Relaxed structures: Ibam Ba2ZnAs2(010) on P63mc CdS(11-20)

1 cell of Ba2ZnAs2(010) on 1 of CdS(11-20), with [001] along [0001]; the film is strained by +4.5% and +3.3% in the plane and −1.9% along its normal. The learned potential PET-MAD placed the film on the substrate, for up to three pairs of terminations. DFT then relaxed up to 6 Å on each side of the interface, with the rest of the substrate held and the rest of the film rigid, and the same atoms of each slab alone.

The interface (16 As, 16 Ba, 18 Cd, 18 S and 8 Zn atoms), relaxed in r2SCAN+rVV10:
76
Lattice="6.7608 0 0 0 7.1867 0 0 0 56" pbc="T T F"
S 0.743 2.268 6.802
S 4.123 4.918 6.806
Cd 3.047 2.802 7.42
Cd 6.428 4.382 7.42
Cd 6.753 1.165 8.923
Cd 3.371 6.02 8.927
S 4.187 1.238 9.024
S 0.806 5.948 9.023
S 0.809 2.373 11.045
S 4.19 4.813 11.046
Cd 3.357 2.417 11.116
Cd 6.738 4.767 11.117
Cd 0.003 1.198 13.142
S 4.223 1.198 13.142
S 0.842 5.989 13.142
Cd 3.383 5.989 13.142
S 0.842 2.396 15.217
Cd 3.383 2.396 15.217
Cd 0.003 4.791 15.217
S 4.223 4.791 15.217
Cd 0.003 1.198 17.291
S 4.223 1.198 17.291
S 0.842 5.989 17.291
Cd 3.383 5.989 17.291
S 0.882 2.407 19.308
S 4.263 4.778 19.308
Cd 3.424 2.387 19.401
Cd 0.044 4.799 19.402
Cd 6.752 1.136 21.283
Cd 3.37 6.042 21.287
S 4.234 1.222 21.514
S 0.852 5.955 21.521
S 0.94 2.354 23.253
S 4.317 4.814 23.252
Cd 3.444 2.478 23.624
Cd 0.06 4.685 23.625
Ba 0.092 1.318 25.866
Ba 3.475 5.801 25.884
As 3.597 2.084 26.322
As 0.215 5.042 26.331
Zn 1.87 3.534 27.653
Zn 5.255 3.577 27.655
As 0.193 2.174 29.101
As 3.574 4.93 29.109
Ba 3.578 1.4 29.509
Ba 0.197 5.716 29.511
Ba 0.201 2.148 32.471
Ba 3.583 4.966 32.47
As 3.579 1.348 32.853
As 0.202 5.769 32.853
Zn 1.893 7.148 34.281
Zn 5.268 7.154 34.279
As 0.199 1.349 35.707
As 3.583 5.766 35.707
Ba 3.58 2.154 36.088
Ba 0.2 4.966 36.09
Ba 0.203 1.373 39.06
Ba 3.582 5.741 39.061
As 3.582 2.175 39.443
As 0.199 4.942 39.443
Zn 1.888 3.561 40.869
Zn 5.273 3.555 40.871
As 0.203 2.172 42.297
As 3.58 4.943 42.297
Ba 3.58 1.372 42.68
Ba 0.199 5.747 42.678
Ba 0.196 2.213 45.62
Ba 3.579 4.917 45.623
As 3.579 1.411 46.029
As 0.199 5.718 46.029
Zn 1.886 7.16 47.348
Zn 5.267 7.161 47.349
As 0.195 1.355 48.806
As 3.579 5.777 48.806
Ba 3.575 1.963 49.243
Ba 0.199 5.17 49.243

The strained slab of Ibam Ba2ZnAs2(010) alone (16 As, 16 Ba and 8 Zn atoms), relaxed in r2SCAN+rVV10:
40
Lattice="6.7608 0 0 0 7.1867 0 0 0 38.4" pbc="T T F"
Ba 0.187 1.545 7.542
Ba 3.567 5.568 7.542
As 3.567 2.153 7.932
As 0.187 4.961 7.933
Zn 1.878 3.556 9.381
Zn 5.258 3.557 9.381
As 0.187 2.119 10.744
As 3.568 4.993 10.744
Ba 3.568 1.336 11.121
Ba 0.188 5.776 11.122
Ba 0.187 2.143 14.096
Ba 3.569 4.962 14.096
As 3.565 1.344 14.478
As 0.188 5.764 14.478
Zn 1.879 7.144 15.906
Zn 5.254 7.15 15.905
As 0.185 1.345 17.333
As 3.569 5.761 17.333
Ba 3.566 2.15 17.714
Ba 0.186 4.961 17.715
Ba 0.189 1.369 20.686
Ba 3.568 5.737 20.686
As 3.568 2.171 21.068
As 0.185 4.937 21.068
Zn 1.874 3.557 22.495
Zn 5.259 3.55 22.497
As 0.189 2.168 23.923
As 3.566 4.938 23.923
Ba 3.566 1.368 24.306
Ba 0.185 5.743 24.304
Ba 0.182 2.208 27.246
Ba 3.565 4.913 27.249
As 3.565 1.406 27.654
As 0.185 5.713 27.654
Zn 1.872 7.156 28.973
Zn 5.253 7.156 28.974
As 0.182 1.35 30.432
As 3.565 5.773 30.431
Ba 3.561 1.958 30.868
Ba 0.185 5.166 30.869
